Relaxed structures: Fd-3m Gd2Ti2O7(100) on Cmc21 Si2N2O(110)

1 cell of Gd2Ti2O7(100) on 2 of Si2N2O(110), with [011] along [1-12]; the film is strained by +3.0% and −4.3% in the plane and +0.7% along its normal. The learned potential PET-MAD placed the film on the substrate, for up to three pairs of terminations. DFT then relaxed up to 6 Å on each side of the interface, with the rest of the substrate held and the rest of the film rigid, and the same atoms of each slab alone.

The interface (16 Gd, 32 N, 72 O, 32 Si and 16 Ti atoms), relaxed in r2SCAN+rVV10:
168
Lattice="4.8488 5.2174 0 -4.8488 5.2174 0 0 0 53.76" pbc="T T F"
N 0.728 2.258 6.74
N 0.728 7.476 6.74
Si 2.231 2.621 7.156
Si 2.231 7.838 7.156
O -2.034 4.103 7.267
O 2.815 4.103 7.267
N -1.668 6.679 7.898
N 3.181 6.679 7.898
Si 0.028 1.683 8.14
Si 0.028 6.901 8.14
Si -2.423 5.224 8.419
Si 2.426 5.224 8.419
N -4.104 5.407 8.708
N 0.745 5.407 8.708
O 0.22 2.77 9.374
O 0.22 7.987 9.374
Si -0.003 4.314 9.825
Si -0.003 9.531 9.825
N -1.681 4.71 9.884
N 3.168 4.71 9.884
N -4.102 4.506 11.364
N 0.747 4.506 11.364
Si -2.429 4.879 11.427
Si 2.42 4.879 11.427
O -2.17 6.391 11.958
O 2.679 6.391 11.958
N -1.675 3.775 12.518
N 3.174 3.775 12.518
Si -0.001 4.005 12.834
Si -0.001 9.223 12.834
Si -2.425 7.545 13.072
Si 2.423 7.545 13.072
N 0.749 2.558 13.388
N 0.749 7.776 13.388
O -4.594 5.16 13.949
O 0.255 5.16 13.949
Si -0.001 1.455 14.484
N -1.675 1.84 14.549
Si -0.001 6.672 14.484
N -1.675 7.058 14.549
N 0.749 1.605 16.026
N 0.749 6.823 16.026
Si -2.425 7.208 16.091
Si 2.423 7.208 16.091
O -2.17 3.503 16.626
O 2.679 3.503 16.626
N -1.675 6.105 17.187
N 3.174 6.105 17.187
Si -0.001 1.118 17.503
Si -0.001 6.335 17.503
Si -2.426 4.658 17.741
Si 2.423 4.658 17.741
N -4.1 4.888 18.057
N 0.749 4.888 18.057
O 0.255 2.272 18.617
O 0.255 7.489 18.617
Si -0.003 9.003 19.142
Si -0.005 3.782 19.151
N 3.169 4.141 19.2
N -1.679 4.172 19.227
N 0.746 3.909 20.699
Si 2.429 4.273 20.745
N 0.738 9.184 20.693
Si -2.419 4.293 20.784
O 2.779 5.773 21.267
O -2.153 5.77 21.387
N -1.681 8.39 21.83
N -1.683 3.136 21.852
Si 0.002 8.53 22.099
Si -0.016 3.392 22.16
Si 2.421 6.889 22.415
Si -2.359 6.942 22.521
N 0.739 7.068 22.51
N 0.754 1.91 22.702
O 0.239 4.495 23.303
Si -0.171 0.733 23.425
O 0.311 9.632 23.373
Si -0.063 6.046 23.688
N 3.151 6.307 23.884
N -1.589 6.65 23.963
O 0.771 6.377 25.013
Ti 2.395 6.056 25.993
Gd -0.427 8.065 25.984
O -1.1 1.782 26.683
O 2.663 4.37 26.691
O -4.02 4.384 26.923
O -0.609 4.663 27.142
O 1.258 6.861 27.258
O -1.441 7.277 27.718
Gd -2.282 3.438 27.984
Ti -0.16 5.862 28.328
Gd 0.072 0.66 28.359
Ti 2.36 3.481 28.465
O 1.141 4.719 29.273
O -1.3 2.081 29.509
O 1.493 2.135 29.481
O 3.594 4.295 29.463
O -1.364 5.142 29.61
O 0.603 7.325 29.693
O -3.769 4.781 30.166
Gd -0.152 3.417 30.85
Ti -2.525 6.014 30.931
Gd 2.294 6.099 30.861
Ti -0.026 8.579 30.853
O -1.337 7.346 31.678
O 1.079 1.653 32.142
O 1.086 4.736 32.148
O 1.092 7.821 32.143
O -1.79 4.743 32.151
O 3.966 4.729 32.152
O -1.339 2.128 32.619
Ti -0.124 0.823 33.421
Ti -2.55 3.432 33.423
Gd 2.301 3.432 33.422
Gd -0.124 6.041 33.423
O -3.762 4.737 34.226
O 0.638 2.134 34.693
O -1.344 4.258 34.703
O 3.516 5.215 34.701
O -1.337 7.345 34.698
O 1.539 7.339 34.693
O 1.087 4.737 35.168
Ti -0.123 3.431 35.972
Gd -2.548 6.04 35.974
Ti 2.3 6.042 35.972
Gd -0.126 8.65 35.972
O -1.337 2.129 36.778
O 1.092 2.603 37.243
O -3.763 4.736 37.248
O 1.079 6.87 37.242
O -0.883 4.729 37.252
O 3.059 4.743 37.251
O -1.339 7.345 37.719
Gd -0.124 0.823 38.523
Gd -2.548 3.432 38.522
Ti 2.299 3.432 38.523
Ti -0.124 6.04 38.521
O 1.087 4.737 39.326
O -1.337 2.127 39.798
O 1.538 2.122 39.793
O 3.505 4.258 39.803
O -1.333 5.215 39.801
O 0.638 7.351 39.793
O -3.761 4.737 40.268
Gd 2.269 5.953 40.971
Ti -2.641 6.119 41.044
Gd -0.118 3.402 41.136
Ti -0.172 8.643 41.067
O -1.343 7.354 41.777
O 0.938 1.6 42.142
O 3.824 4.758 42.288
O 1.06 4.8 42.37
O -1.723 4.849 42.505
O -1.511 2.258 42.625
O 0.902 7.943 42.653
Ti -0.432 0.907 43.471
Ti -2.617 3.678 43.572
Gd -0.234 6.228 43.554
Gd 2.369 3.813 43.913
O -3.859 4.931 44.161
O 0.561 2.315 44.543
O 3.293 5.607 44.735
O -1.584 7.22 44.935
O 0.656 4.851 45.198
O -1.966 3.78 45.385
Ti -0.158 3.385 45.829
Gd -3.126 6.119 45.835
O 0.632 2.382 47.083

The strained slab of Fd-3m Gd2Ti2O7(100) alone (16 Gd, 56 O and 16 Ti atoms), relaxed in r2SCAN+rVV10:
88
Lattice="4.8488 5.2174 0 -4.8488 5.2174 0 0 0 35.84" pbc="T T F"
O 1.319 6.794 6.755
Ti 2.282 6.033 8.033
Gd -0.173 8.016 7.975
O -1.091 1.704 8.593
O 2.684 4.23 8.579
O -3.895 4.343 8.897
O -0.478 4.676 9.039
O 1.251 6.837 9.296
O -1.379 7.22 9.644
Gd -2.109 3.41 9.85
Gd 0.098 0.606 10.301
Ti 2.392 3.429 10.335
Ti -0.157 5.83 10.345
O 1.162 4.653 11.233
O -1.286 2.034 11.438
O 1.518 2.068 11.389
O 3.621 4.242 11.354
O -1.388 5.042 11.523
O 0.563 7.24 11.682
O -3.797 4.762 12.164
Gd -0.141 3.369 12.793
Gd 2.289 6.066 12.801
Ti -0.052 8.543 12.806
Ti -2.553 5.981 12.872
O -1.349 7.318 13.621
O 1.068 1.624 14.085
O -1.801 4.715 14.094
O 1.075 4.707 14.091
O 3.955 4.7 14.095
O 1.08 7.792 14.086
O -1.35 2.099 14.562
Ti -0.135 0.794 15.364
Ti -2.561 3.403 15.366
Gd 2.289 3.403 15.365
Gd -0.136 6.012 15.366
O -3.773 4.708 16.169
O 0.626 2.105 16.636
O -1.356 4.23 16.646
O 3.505 5.186 16.644
O -1.348 7.316 16.641
O 1.527 7.31 16.636
O 1.076 4.708 17.111
Ti -0.134 3.402 17.915
Gd -2.56 6.011 17.917
Ti 2.289 6.013 17.915
Gd -0.137 8.621 17.915
O -1.349 2.1 18.721
O 1.08 2.575 19.186
O -3.774 4.707 19.191
O -0.894 4.7 19.195
O 3.048 4.715 19.194
O 1.068 6.842 19.185
O -1.35 7.316 19.662
Gd -0.136 0.795 20.466
Gd -2.559 3.403 20.465
Ti 2.288 3.403 20.466
Ti -0.135 6.012 20.464
O 1.076 4.708 21.269
O -1.348 2.098 21.741
O 1.527 2.093 21.736
O 3.493 4.23 21.746
O -1.344 5.186 21.744
O 0.626 7.322 21.736
O -3.773 4.708 22.211
Gd 2.258 5.925 22.914
Ti -2.653 6.09 22.987
Ti -0.184 8.614 23.01
Gd -0.129 3.374 23.079
O -1.354 7.326 23.72
O 0.926 1.571 24.085
O 3.812 4.729 24.231
O 1.048 4.772 24.313
O -1.734 4.821 24.448
O -1.522 2.229 24.568
O 0.89 7.915 24.596
Ti -0.444 0.879 25.414
Ti -2.628 3.649 25.515
Gd -0.245 6.2 25.497
Gd 2.357 3.784 25.856
O -3.871 4.903 26.104
O 0.55 2.287 26.486
O 3.282 5.579 26.678
O -1.595 7.191 26.878
O 0.645 4.822 27.141
O -1.978 3.751 27.328
Ti -0.17 3.356 27.771
Gd -3.138 6.09 27.778
O 0.62 2.353 29.026

The interface (16 Gd, 32 N, 72 O, 32 Si and 16 Ti atoms), relaxed in r2SCAN+rVV10:
168
Lattice="4.8488 5.2174 0 -4.8488 5.2174 0 0 0 53.76" pbc="T T F"
N 0.728 2.258 6.511
N 0.728 7.476 6.511
Si 2.231 2.621 6.927
Si 2.231 7.838 6.927
O -2.034 4.103 7.037
O 2.815 4.103 7.037
N -1.668 6.679 7.669
N 3.181 6.679 7.669
Si 0.028 1.683 7.911
Si 0.028 6.901 7.911
Si -2.423 5.224 8.19
Si 2.426 5.224 8.19
N -4.104 5.407 8.478
N 0.745 5.407 8.478
O 0.22 2.77 9.145
O 0.22 7.987 9.145
Si -0.003 4.314 9.596
Si -0.003 9.531 9.596
N -1.681 4.71 9.654
N 3.168 4.71 9.654
N -4.102 4.506 11.134
N 0.747 4.506 11.134
Si -2.429 4.879 11.198
Si 2.42 4.879 11.198
O -2.17 6.391 11.729
O 2.679 6.391 11.729
N -1.675 3.775 12.289
N 3.174 3.775 12.289
Si -0.001 4.005 12.605
Si -0.001 9.223 12.605
Si -2.425 7.545 12.843
Si 2.423 7.545 12.843
N 0.749 2.558 13.159
N 0.749 7.776 13.159
O -4.594 5.16 13.719
O 0.255 5.16 13.719
Si -0.001 1.455 14.255
N -1.675 1.84 14.32
Si -0.001 6.672 14.255
N -1.675 7.058 14.32
N 0.749 1.605 15.797
N 0.749 6.823 15.797
Si -2.425 7.208 15.862
Si 2.423 7.208 15.862
O -2.17 3.503 16.397
O 2.679 3.503 16.397
N -1.675 6.105 16.957
N 3.174 6.105 16.957
Si -0.001 1.118 17.273
Si -0.001 6.335 17.273
Si -2.426 4.658 17.511
Si 2.423 4.658 17.511
N -4.1 4.888 17.827
N 0.749 4.888 17.827
O 0.255 2.272 18.388
O 0.255 7.489 18.388
Si -0.005 3.784 18.917
Si -0.003 9.001 18.919
N -1.679 4.159 18.988
N 3.172 4.168 18.988
N 0.74 3.948 20.465
Si -2.423 4.315 20.537
Si 2.424 4.323 20.534
N 0.748 9.145 20.463
O -2.158 5.838 21.042
O 2.671 5.835 21.065
N -1.678 3.212 21.644
N -1.682 8.428 21.626
Si 0.005 3.383 21.914
Si -0.008 8.646 21.926
Si -2.422 6.967 22.226
Si 2.468 6.952 22.247
N 0.739 1.944 22.434
N 0.761 7.181 22.474
O 0.348 4.528 23.085
O 0.308 9.75 23.066
Si -0.224 6.017 23.162
Si -0.039 0.839 23.492
N -1.692 6.453 23.658
N 3.197 6.471 23.688
O 0.555 0.991 25.022
O -2.223 3.921 24.987
Gd -1.436 2.055 25.889
Ti -3.063 5.079 25.933
O -2.003 6.099 27.066
O -0.016 3.194 27.207
O -2.912 3.438 27.329
O -4.674 5.337 27.332
O 2.474 6.077 27.786
Gd 1.32 1.999 28.371
Gd -1.015 4.609 28.487
Ti 3.812 4.966 28.596
Ti 1.453 7.505 28.637
O 0.075 8.643 29.373
O 2.479 3.866 29.59
O 0.536 6.019 29.69
O -0.295 0.883 29.804
O -2.262 3 29.838
O -2.293 5.985 29.804
O 0.123 3.422 30.374
Ti 1.324 4.714 30.976
Gd -1.096 7.347 30.993
Gd -3.479 4.743 31.075
Ti -1.061 2.136 31.184
O 2.565 6.032 31.86
O 0.145 1.289 32.325
O -1.829 3.415 32.334
O 2.113 3.429 32.333
O 0.133 5.556 32.324
O 0.14 8.639 32.33
O -2.285 6.031 32.801
Ti 1.353 2.118 33.605
Ti -1.07 4.726 33.603
Gd 3.778 4.727 33.605
Gd 1.354 7.335 33.604
O 0.141 3.423 34.408
O 0.592 0.807 34.875
O 2.558 2.944 34.885
O -2.279 3.901 34.883
O -0.309 6.037 34.875
O 2.565 6.03 34.88
O 0.141 8.64 35.35
Gd -1.072 2.119 36.154
Ti -3.495 4.728 36.154
Gd 1.354 4.726 36.156
Ti -1.069 7.334 36.154
O -2.284 6.032 36.96
O 0.133 0.339 37.424
O -2.736 3.429 37.433
O 0.14 3.422 37.43
O 3.019 3.415 37.434
O 0.145 6.507 37.426
O 2.563 6.031 37.902
Gd 1.354 2.118 38.705
Gd -1.071 4.727 38.706
Ti 3.778 4.726 38.704
Ti 1.353 7.335 38.705
O 0.141 8.64 39.508
O -0.309 0.82 39.975
O -2.291 2.944 39.985
O 2.57 3.901 39.983
O -2.284 6.03 39.98
O 0.592 6.025 39.975
O 0.141 3.423 40.45
Ti 1.341 4.723 41.108
Gd -1.055 7.34 41.222
Ti -1.145 2.087 41.337
Gd -3.52 4.757 41.313
O 2.54 6.029 41.936
O 2.123 3.478 42.472
O 0.172 5.633 42.451
O 0.124 8.604 42.458
O -1.896 3.388 42.641
O 0.045 1.21 42.742
O -2.34 6.02 42.886
Ti 1.355 2.349 43.676
Ti -0.945 4.905 43.655
Gd 1.362 7.274 43.808
Gd 3.732 4.599 43.859
O 0.093 3.498 44.544
O -0.45 6.048 44.944
O -2.253 7.89 44.909
O 2.443 5.856 45.014
O 0.338 8.738 45.208
Gd 1.197 4.803 46.35
Ti -0.785 7.708 46.344
O 2.936 3.602 47.201
O 0.175 6.517 47.311

The strained slab of Fd-3m Gd2Ti2O7(100) alone (16 Gd, 56 O and 16 Ti atoms), relaxed in r2SCAN+rVV10:
88
Lattice="4.8488 5.2174 0 -4.8488 5.2174 0 0 0 35.84" pbc="T T F"
O -2.792 3.793 6.684
O 0.063 0.87 6.969
Gd -1.583 2.18 7.671
Ti -3.75 4.863 7.746
O -0.508 9.484 8.82
O -0.168 3.24 8.946
O -2.629 5.964 8.86
O -2.99 3.376 9.181
O 2.513 6.127 9.584
Gd -1.285 4.69 10.123
Gd 1.236 2.201 10.238
Ti 3.701 4.808 10.339
Ti 1.434 7.465 10.501
O 2.438 3.83 11.337
O 0.097 8.628 11.32
O -0.272 0.874 11.445
O 0.486 5.963 11.445
O -2.233 3.025 11.617
O -2.346 6.051 11.569
O 0.137 3.383 12.18
Gd -3.508 4.732 12.827
Ti 1.256 4.713 12.772
Gd -1.111 7.318 12.804
Ti -1.058 2.083 12.923
O 2.566 6.005 13.632
O 0.146 1.262 14.098
O -1.829 3.388 14.106
O 2.114 3.402 14.105
O 0.133 5.529 14.096
O 0.141 8.612 14.102
O -2.284 6.004 14.574
Ti 1.353 2.09 15.377
Ti -1.07 4.699 15.376
Gd 3.779 4.699 15.378
Gd 1.355 7.308 15.377
O 0.141 3.396 16.181
O 0.593 0.78 16.647
O -0.308 6.01 16.647
O 2.559 2.917 16.657
O -2.278 3.874 16.656
O 2.566 6.003 16.652
O 0.142 8.613 17.122
Gd -1.071 2.091 17.926
Ti -3.494 4.701 17.927
Gd 1.355 4.699 17.928
Ti -1.068 7.306 17.926
O -2.283 6.005 18.732
O 0.133 0.311 19.196
O -2.735 3.402 19.206
O 0.141 3.395 19.202
O 3.02 3.388 19.206
O 0.146 6.479 19.198
O 2.564 6.004 19.674
Gd 1.355 2.09 20.477
Gd -1.07 4.699 20.478
Ti 3.779 4.699 20.476
Ti 1.353 7.308 20.477
O 0.141 8.613 21.281
O -0.308 0.792 21.747
O 0.593 5.998 21.747
O -2.29 2.917 21.757
O 2.57 3.874 21.756
O -2.283 6.003 21.753
O 0.142 3.396 22.222
Ti 1.342 4.696 22.88
Gd -1.054 7.313 22.994
Ti -1.144 2.059 23.109
Gd -3.519 4.73 23.086
O 2.541 6.002 23.708
O 2.124 3.45 24.244
O 0.173 5.606 24.223
O 0.125 8.577 24.23
O -1.895 3.361 24.413
O 0.045 1.183 24.515
O -2.339 5.992 24.659
Ti 1.356 2.322 25.448
Ti -0.945 4.877 25.427
Gd 3.733 4.572 25.631
Gd 1.363 7.246 25.581
O 0.094 3.471 26.316
O -0.45 6.021 26.716
O -2.252 7.862 26.681
O 2.444 5.828 26.786
O 0.339 8.71 26.98
Gd 1.198 4.775 28.122
Ti -0.784 7.681 28.117
O 2.936 3.575 28.973
O 0.176 6.49 29.083
